Relaxed structures: Fm-3m Pt(100) on Pm-3m SrMnO3(100)

4 cells of Pt(100) on 1 of SrMnO3(100), with [01-1] along [011]; the film is strained by −3.7% and −3.7% in the plane and +5.2% along its normal. The learned potential PET-MAD placed the film on the substrate, for up to three pairs of terminations. DFT then relaxed up to 6 Å on each side of the interface, with the rest of the substrate held and the rest of the film rigid, and the same atoms of each slab alone.

The interface (Mn12O36Pt24Sr12), relaxed in r2SCAN+rVV10:
84
Lattice="5.358 0 0 0 5.358 0 0 0 48" pbc="T T F"
O 2.679 2.677 7.315
O 0.002 5.356 7.315
Sr 2.681 0.001 7.45
Sr 0.004 2.681 7.45
O 1.341 1.337 9.224
O 4.02 1.339 9.223
Mn 2.68 2.678 9.188
O 1.339 4.015 9.224
O 4.018 4.019 9.224
Mn 0.001 5.357 9.188
Sr 2.678 0.001 11.134
O 5.357 0 11.115
O 2.679 2.679 11.115
Sr 5.357 2.68 11.133
Mn 0 0 13.018
O 1.339 1.339 13.018
O 4.019 1.339 13.018
Mn 2.679 2.679 13.018
O 1.339 4.019 13.018
O 4.019 4.019 13.018
O 0 0 14.913
Sr 2.679 0 14.913
Sr 0 2.679 14.913
O 2.679 2.679 14.913
Mn 0 0 16.807
O 1.339 1.339 16.807
O 4.019 1.339 16.807
Mn 2.679 2.679 16.807
O 1.339 4.019 16.807
O 4.019 4.019 16.807
O 0 0 18.701
Sr 2.679 0 18.701
Sr 0 2.679 18.701
O 2.679 2.679 18.701
Mn 0 0 20.596
O 1.339 1.339 20.596
O 4.019 1.339 20.596
Mn 2.679 2.679 20.596
O 1.339 4.019 20.596
O 4.019 4.019 20.596
O 0 0 22.49
Sr 2.679 0 22.49
Sr 0 2.679 22.49
O 2.679 2.679 22.49
Mn 5.356 0.001 24.381
O 1.335 1.341 24.409
O 4.014 1.336 24.408
Mn 2.677 2.68 24.382
O 1.341 4.022 24.408
O 4.021 4.015 24.408
Sr 2.672 0.003 26.26
O 2.677 2.679 26.269
Sr 5.351 2.683 26.26
O 5.355 5.357 26.275
Mn 2.673 2.677 28.219
Mn 5.352 5.356 28.217
O 4.016 1.345 28.349
O 1.323 4.012 28.348
O 1.341 1.332 28.352
O 4.007 4.025 28.354
Pt 1.345 1.203 30.427
Pt 4.019 1.212 30.422
Pt 1.331 3.883 30.422
Pt 4.018 3.892 30.428
Pt 2.673 0.138 32.562
Pt 5.352 0.139 32.554
Pt 2.671 2.816 32.553
Pt 5.35 2.819 32.563
Pt 1.336 1.548 34.625
Pt 4.015 1.549 34.628
Pt 1.336 4.227 34.627
Pt 4.015 4.228 34.625
Pt 0.001 0.218 36.706
Pt 2.68 0.218 36.706
Pt 0.001 2.897 36.706
Pt 2.68 2.897 36.706
Pt 1.339 1.557 38.771
Pt 4.018 1.557 38.771
Pt 1.339 4.236 38.771
Pt 4.018 4.236 38.771
Pt 2.678 0.219 40.79
Pt 5.357 0.219 40.79
Pt 2.678 2.898 40.79
Pt 5.357 2.898 40.79

The strained slab of Fm-3m Pt(100) alone (Pt24), relaxed in r2SCAN+rVV10:
24
Lattice="5.358 0 0 0 5.358 0 0 0 24" pbc="T T F"
Pt 1.432 1.292 6.865
Pt 4.111 1.292 6.865
Pt 1.432 3.971 6.865
Pt 4.111 3.971 6.865
Pt 0.093 2.632 8.889
Pt 2.772 2.632 8.889
Pt 0.093 5.311 8.889
Pt 2.772 5.311 8.889
Pt 1.433 1.292 10.946
Pt 4.112 1.292 10.946
Pt 1.433 3.971 10.946
Pt 4.112 3.971 10.946
Pt 0.093 2.63 13.027
Pt 2.772 2.63 13.027
Pt 0.093 5.309 13.027
Pt 2.772 5.309 13.027
Pt 1.431 1.289 15.091
Pt 4.11 1.289 15.091
Pt 1.431 3.968 15.091
Pt 4.11 3.968 15.091
Pt 0.091 2.631 17.11
Pt 2.77 2.631 17.11
Pt 0.091 5.31 17.11
Pt 2.77 5.31 17.11

The interface (Mn12O36Pt24Sr12), relaxed in r2SCAN+rVV10:
84
Lattice="5.358 0 0 0 5.358 0 0 0 48" pbc="T T F"
O 1.342 1.335 7.109
O 4.02 1.34 7.11
O 1.341 4.014 7.109
O 4.022 4.018 7.108
Mn 2.681 2.678 7.177
Mn 0.002 5.356 7.177
Sr 2.68 0.001 8.953
Sr 0.002 2.678 8.953
O 2.679 2.678 9.027
O 0.001 5.356 9.027
O 1.342 1.337 10.922
O 4.02 1.339 10.922
Mn 2.679 2.678 10.927
O 1.337 4.015 10.922
O 4.017 4.02 10.923
Mn 0.001 5.356 10.927
O 0 0 12.824
Sr 2.679 0 12.824
Sr 0 2.679 12.824
O 2.679 2.679 12.824
Mn 0 0 14.718
O 1.339 1.339 14.718
O 4.019 1.339 14.718
Mn 2.679 2.679 14.718
O 1.339 4.019 14.718
O 4.019 4.019 14.718
O 0 0 16.612
Sr 2.679 0 16.612
Sr 0 2.679 16.612
O 2.679 2.679 16.612
Mn 0 0 18.507
O 1.339 1.339 18.507
O 4.019 1.339 18.507
Mn 2.679 2.679 18.507
O 1.339 4.019 18.507
O 4.019 4.019 18.507
O 0 0 20.401
Sr 2.679 0 20.401
Sr 0 2.679 20.401
O 2.679 2.679 20.401
Mn 0 0 22.296
O 1.339 1.339 22.296
O 4.019 1.339 22.296
Mn 2.679 2.679 22.296
O 1.339 4.019 22.296
O 4.019 4.019 22.296
O 0 0 24.185
Sr 2.679 0 24.159
Sr 0 2.679 24.159
O 2.679 2.679 24.187
Mn 0.001 0.001 26.092
O 1.338 1.338 26.128
O 4.022 1.338 26.128
Mn 2.68 2.68 26.107
O 1.338 4.022 26.128
O 4.022 4.022 26.128
Sr 2.68 0.001 27.845
Sr 0.001 2.68 27.845
O 2.681 2.68 28.139
O 0.002 0.001 28.161
Pt 0.007 0.001 30.271
Pt 2.687 2.68 30.285
Pt 2.687 0.001 30.768
Pt 0.008 2.68 30.768
Pt 1.348 1.341 32.643
Pt 4.027 1.341 32.643
Pt 1.348 4.02 32.643
Pt 4.027 4.02 32.643
Pt 0.009 0.001 34.742
Pt 2.688 0.001 34.679
Pt 0.009 2.68 34.679
Pt 2.688 2.68 34.743
Pt 1.348 1.34 36.795
Pt 4.027 1.34 36.795
Pt 1.348 4.019 36.795
Pt 4.027 4.019 36.795
Pt 0.007 0 38.859
Pt 2.686 0 38.859
Pt 0.007 2.679 38.859
Pt 2.686 2.679 38.859
Pt 1.346 1.341 40.878
Pt 4.025 1.341 40.878
Pt 1.346 4.02 40.878
Pt 4.025 4.02 40.878
